Relaxed surfaces of Mg2IrCu3 (R-3m)

Miller indices refer to the conventional cell with roughly a = 4.8 Å, c = 13.0 Å. A slab's termination, or an adsorbate's site, needn't be the most stable one. Unless it was free, the lattice is the bulk crystal's, which may come from another functional.

A (10-11) slab (12 Cu, 4 Ir and 8 Mg atoms), relaxed in RPBE:
24
Lattice="4.9332 0 0 0 9.2017 0 0 0 22.445" pbc="T T F"
Cu 2.467 5.946 7.108
Mg 0 4.592 7.864
Mg 2.467 0.035 7.961
Cu 1.223 2.293 9.145
Cu 3.71 2.293 9.145
Cu 1.236 6.931 9.086
Cu 3.697 6.931 9.086
Ir 2.467 4.61 9.2
Ir 0 0.025 9.295
Mg 0 4.555 10.781
Mg 2.467 9.136 10.804
Cu 2.467 3.019 11.234
Cu 0 7.505 11.211
Mg 0 1.388 11.641
Mg 2.467 5.969 11.664
Ir 2.467 1.297 13.15
Ir 0 5.914 13.245
Cu 1.243 8.232 13.3
Cu 3.69 8.232 13.3
Cu 1.23 3.593 13.359
Cu 3.703 3.593 13.359
Mg 0 1.288 14.484
Mg 2.467 5.932 14.581
Cu 0 4.578 15.337

A (10-11) slab with C added as an adsorbate (1 C, 24 Cu, 8 Ir and 16 Mg atoms), relaxed in RPBE with the first 30 atoms held:
49
Lattice="-9.8665 0 0 -4.9332 -9.2017 0 0 0 22.445" pbc="T T F"
Cu -7.4 -3.255 5.858
Cu -2.467 -3.255 5.858
Mg -9.866 -4.609 6.614
Mg -4.933 -4.609 6.614
Mg -12.333 -9.167 6.711
Mg -7.4 -9.167 6.711
Cu -8.63 -2.271 7.836
Cu -6.17 -2.271 7.836
Cu -3.697 -2.271 7.836
Cu -1.236 -2.271 7.836
Cu -11.09 -6.909 7.895
Cu -8.643 -6.909 7.895
Cu -6.157 -6.909 7.895
Cu -3.71 -6.909 7.895
Ir -7.4 -4.591 7.95
Ir -2.467 -4.591 7.95
Ir -9.866 -9.177 8.045
Ir -4.933 -9.177 8.045
Mg -9.866 -4.646 9.531
Mg -4.933 -4.646 9.531
Mg -7.4 -0.066 9.554
Mg -2.467 -0.066 9.554
Cu -12.333 -6.183 9.984
Cu -7.4 -6.183 9.984
Cu -9.866 -1.697 9.961
Cu -4.933 -1.697 9.961
Mg -9.866 -7.813 10.391
Mg -4.933 -7.813 10.391
Mg -7.4 -3.233 10.414
Mg -2.467 -3.233 10.414
Ir -12.333 -7.913 11.899
Ir -7.4 -7.89 12.02
Ir -9.856 -3.31 11.99
Ir -4.943 -3.31 11.99
Cu -8.613 -0.982 12.043
Cu -6.187 -0.982 12.043
Cu -11.098 -5.615 12.098
Cu -8.636 -5.621 12.107
Cu -6.164 -5.621 12.107
Cu -3.701 -5.615 12.098
Cu -3.731 -1.081 12.143
Cu -1.202 -1.081 12.143
C -2.467 -0.067 13.244
Mg -9.958 -7.886 13.282
Mg -4.841 -7.886 13.282
Mg -7.4 -3.271 13.321
Mg -2.467 -3.307 13.363
Cu -9.868 -4.664 14.074
Cu -4.932 -4.664 14.074

A (10-11) slab with C added as an adsorbate (1 C, 24 Cu, 8 Ir and 16 Mg atoms), relaxed in RPBE with the first 30 atoms held:
49
Lattice="-9.8665 0 0 -4.9332 -9.2017 0 0 0 22.445" pbc="T T F"
Cu -7.4 -3.255 5.858
Cu -2.467 -3.255 5.858
Mg -9.866 -4.609 6.614
Mg -4.933 -4.609 6.614
Mg -12.333 -9.167 6.711
Mg -7.4 -9.167 6.711
Cu -8.63 -2.271 7.836
Cu -6.17 -2.271 7.836
Cu -3.697 -2.271 7.836
Cu -1.236 -2.271 7.836
Cu -11.09 -6.909 7.895
Cu -8.643 -6.909 7.895
Cu -6.157 -6.909 7.895
Cu -3.71 -6.909 7.895
Ir -7.4 -4.591 7.95
Ir -2.467 -4.591 7.95
Ir -9.866 -9.177 8.045
Ir -4.933 -9.177 8.045
Mg -9.866 -4.646 9.531
Mg -4.933 -4.646 9.531
Mg -7.4 -0.066 9.554
Mg -2.467 -0.066 9.554
Cu -12.333 -6.183 9.984
Cu -7.4 -6.183 9.984
Cu -9.866 -1.697 9.961
Cu -4.933 -1.697 9.961
Mg -9.866 -7.813 10.391
Mg -4.933 -7.813 10.391
Mg -7.4 -3.233 10.414
Mg -2.467 -3.233 10.414
Ir -7.454 -7.896 11.88
Cu -3.673 -5.399 11.854
Ir -9.847 -3.241 11.996
Ir -4.967 -3.247 12.047
Cu -1.268 -0.972 12.028
Cu -8.63 -0.929 12.035
Cu -8.628 -5.585 12.118
Cu -6.182 -5.572 12.064
Cu -11.05 -5.509 12.061
Cu -3.717 -0.956 12.064
Cu -6.195 -0.886 12.07
Ir -12.455 -7.77 12.204
Mg -9.843 -7.871 13.253
Mg -7.363 -3.264 13.342
Mg -2.473 -3.194 13.338
Mg -5.27 -8.043 13.378
C -13.301 -6.708 13.453
Cu -4.589 -5.149 13.985
Cu -9.851 -4.559 14.09

A (10-11) slab with C added as an adsorbate (1 C, 24 Cu, 8 Ir and 16 Mg atoms), relaxed in RPBE with the first 30 atoms held:
49
Lattice="-9.8665 0 0 -4.9332 -9.2017 0 0 0 22.445" pbc="T T F"
Cu -7.4 -3.255 5.858
Cu -2.467 -3.255 5.858
Mg -9.866 -4.609 6.614
Mg -4.933 -4.609 6.614
Mg -12.333 -9.167 6.711
Mg -7.4 -9.167 6.711
Cu -8.63 -2.271 7.836
Cu -6.17 -2.271 7.836
Cu -3.697 -2.271 7.836
Cu -1.236 -2.271 7.836
Cu -11.09 -6.909 7.895
Cu -8.643 -6.909 7.895
Cu -6.157 -6.909 7.895
Cu -3.71 -6.909 7.895
Ir -7.4 -4.591 7.95
Ir -2.467 -4.591 7.95
Ir -9.866 -9.177 8.045
Ir -4.933 -9.177 8.045
Mg -9.866 -4.646 9.531
Mg -4.933 -4.646 9.531
Mg -7.4 -0.066 9.554
Mg -2.467 -0.066 9.554
Cu -12.333 -6.183 9.984
Cu -7.4 -6.183 9.984
Cu -9.866 -1.697 9.961
Cu -4.933 -1.697 9.961
Mg -9.866 -7.813 10.391
Mg -4.933 -7.813 10.391
Mg -7.4 -3.233 10.414
Mg -2.467 -3.233 10.414
Cu -1.174 -0.739 11.817
Ir -12.344 -7.906 11.9
Ir -7.418 -7.806 11.929
Cu -11.064 -5.681 12.026
Cu -3.798 -5.686 11.974
Ir -9.932 -3.228 12.031
Cu -6.196 -0.946 12.022
Cu -6.19 -5.474 12.101
Ir -4.877 -3.235 12.146
Cu -8.628 -0.966 12.129
Cu -8.64 -5.523 12.152
Cu -3.636 -0.859 12.245
Mg -4.937 -7.867 13.237
Mg -9.9 -7.841 13.262
Cu -2.493 -4.06 13.257
Mg -7.457 -3.238 13.288
C -3.651 -2.519 13.323
Mg -1.451 -1.876 13.996
Cu -10.016 -4.584 14.093
